Relaxed structures: Pm-3m YZn(110) on P-4m2 AlInAs2(100) [zincblende (110)]

4 cells of YZn(110) on 3 of AlInAs2(100), with [001] along [011]; the film is strained by +1.7% and +0.9% in the plane and −0.9% along its normal. The learned potential PET-MAD placed the film on the substrate, for up to three pairs of terminations. DFT then relaxed up to 6 Å on each side of the interface, with the rest of the substrate held and the rest of the film rigid, and the same atoms of each slab alone.

The strained slab of Pm-3m YZn(110) alone (20 Y and 20 Zn atoms), relaxed in r2SCAN+rVV10:
40
Lattice="4.1398 5.8982 0 -8.2796 5.8982 0 0 0 23.04" pbc="T T F"
Y 0.18 1.726 6.572
Y -3.956 4.673 6.571
Zn -0.848 4.682 6.596
Y 2.253 4.674 6.571
Zn -4.998 7.616 6.596
Y -1.889 7.624 6.571
Zn 1.212 7.616 6.596
Zn -2.918 10.58 6.596
Y -1.889 3.201 9.016
Zn 1.217 3.2 8.999
Y -6.028 6.149 9.022
Y 0.182 6.149 9.022
Zn 3.288 6.15 8.999
Zn -2.922 6.151 8.999
Y -3.959 9.099 9.016
Zn -0.854 9.098 8.999
Y 0.18 1.727 11.527
Y -3.96 4.676 11.527
Zn -0.855 4.676 11.527
Y 2.25 4.676 11.527
Zn -4.995 7.625 11.527
Y -1.89 7.625 11.527
Zn 1.215 7.625 11.527
Zn -2.925 10.574 11.527
Y -1.885 3.205 13.998
Zn 1.22 3.203 14.039
Y -6.025 6.154 13.998
Zn -2.919 6.152 14.039
Y 0.184 6.154 13.998
Zn 3.29 6.152 14.039
Y -3.955 9.103 13.998
Zn -0.85 9.101 14.039
Zn -0.849 4.671 16.421
Zn -4.989 7.62 16.421
Zn 1.221 7.62 16.421
Zn -2.919 10.569 16.421
Y 0.183 1.722 16.456
Y -3.957 4.671 16.456
Y 2.253 4.671 16.456
Y -1.887 7.62 16.456

The interface (18 Al, 36 As, 18 In, 20 Y and 20 Zn atoms), relaxed in r2SCAN+rVV10:
112
Lattice="4.1398 5.8982 0 -8.2796 5.8982 0 0 0 50.4" pbc="T T F"
As -2.072 4.077 7.633
As 2.068 4.076 7.633
As -2.072 9.975 7.633
In -4.142 5.458 8.288
In -0.002 5.458 8.288
In -4.142 11.356 8.288
Al -2.068 2.947 9.815
Al -6.208 8.846 9.815
Al -2.068 8.846 9.815
As 0.001 1.599 9.88
As -4.139 7.498 9.88
As 0.001 7.498 9.88
As -2.066 4.267 11.937
As 2.074 4.267 11.937
As -2.066 10.165 11.937
In -4.136 5.884 11.975
In 0.004 5.884 11.975
In -4.136 11.782 11.975
As 0 1.601 14.021
Al -2.07 2.949 14.021
Al 2.07 2.949 14.021
As -4.14 7.499 14.021
As 0 7.499 14.021
Al -2.07 8.847 14.021
In 0 0 16.09
As -2.07 4.297 16.09
As 2.07 4.297 16.09
In -4.14 5.898 16.09
In 0 5.898 16.09
As -2.07 10.195 16.09
As 0 1.601 18.16
Al -2.07 2.949 18.16
Al 2.07 2.949 18.16
As -4.14 7.499 18.16
As 0 7.499 18.16
Al -2.07 8.847 18.16
In 0 0 20.23
As -2.07 4.297 20.23
As 2.07 4.297 20.23
In -4.14 5.898 20.23
In 0 5.898 20.23
As -2.07 10.195 20.23
As 0 1.601 22.3
Al -2.07 2.949 22.3
Al 2.07 2.949 22.3
As -4.14 7.499 22.3
As 0 7.499 22.3
Al -2.07 8.847 22.3
In 0 0 24.37
As -2.07 4.297 24.37
As 2.07 4.297 24.37
In -4.14 5.898 24.37
In 0 5.898 24.37
As -2.07 10.195 24.37
Al -2.04 2.911 26.388
As -4.182 7.492 26.421
As -0.004 7.524 26.442
Al -2.112 8.835 26.445
As 0.037 1.581 26.498
Al 2.071 2.986 26.451
As -2.028 4.41 28.311
In -4.242 5.772 28.373
As 2.156 4.34 28.512
In 0.109 5.939 28.52
As -2.17 10.078 28.591
In 0.03 0.117 28.707
Al -2.197 3.372 30.465
As -4.384 7.143 30.565
Al -2.186 8.571 30.619
Al 2.236 3.228 30.727
As 0.113 7.439 30.685
As 0.032 1.898 30.788
Y -6.501 5.478 32.286
Y -0.262 5.233 32.628
Zn -3.256 4.768 32.831
Zn 2.775 4.775 32.844
Y -2.062 1.96 32.953
Zn -1.053 8.575 32.953
Y -4.019 8.146 33.058
Zn 1.041 2.413 33.158
Zn -1.022 3.64 35.241
Zn -5.323 6.472 35.298
Y -0.067 0.55 35.386
Y -4.151 3.653 35.377
Zn 0.923 6.477 35.367
Y -2.081 6.559 35.354
Zn -2.998 9.609 35.359
Y 2.015 3.602 35.479
Y -2.101 2.118 37.88
Zn 1.004 2.118 37.88
Y -6.241 5.067 37.88
Zn -3.136 5.067 37.88
Y -0.031 5.067 37.88
Zn 3.074 5.067 37.88
Y -4.171 8.017 37.88
Zn -1.066 8.017 37.88
Y -0.027 0.647 40.351
Y -4.166 3.596 40.351
Zn -1.061 3.594 40.392
Y 2.043 3.596 40.351
Zn -5.2 6.543 40.392
Y -2.096 6.545 40.351
Zn 1.009 6.543 40.392
Zn -3.131 9.492 40.392
Y -2.098 2.113 42.809
Zn 1.01 2.114 42.774
Y -6.238 5.062 42.809
Zn -3.13 5.063 42.774
Y -0.028 5.062 42.809
Zn 3.08 5.063 42.774
Y -4.168 8.011 42.809
Zn -1.06 8.012 42.774
